Relaxed crystal structures

Rb2CoF4 (I4/mmm), relaxed in r2SCAN+U:
{"group": "I4/mmm", "cell": {"a": 4.136, "c": 13.718}, "sites": [["Rb", "4e", 0, 0, 0.3538], ["Co", "2a", 0, 0, 0], ["F", "4c", 0, 0.5, 0], ["F", "4e", 0, 0, 0.148]]}

CoMn2F6 (P-1), relaxed in r2SCAN+U:
{"group": "P-1", "cell": {"a": 6.222, "b": 8.365, "c": 4.461, "alpha": 90.04, "beta": 89.58, "gamma": 102.58}, "sites": [["Co", "2i", 0.0928, 0.8286, 0.0015], ["Mn", "2i", 0.2444, 0.5063, 0.4836], ["Mn", "2i", 0.3876, 0.154, 0.5126], ["F", "2i", 0.1303, 0.054, 0.2151], ["F", "2i", 0.314, 0.7309, 0.2449], ["F", "2i", 0.4671, 0.3811, 0.2871], ["F", "2i", 0.6428, 0.0662, 0.2623], ["F", "2i", 0.8298, 0.7218, 0.2626], ["F", "2i", 0.965, 0.3856, 0.2461]]}
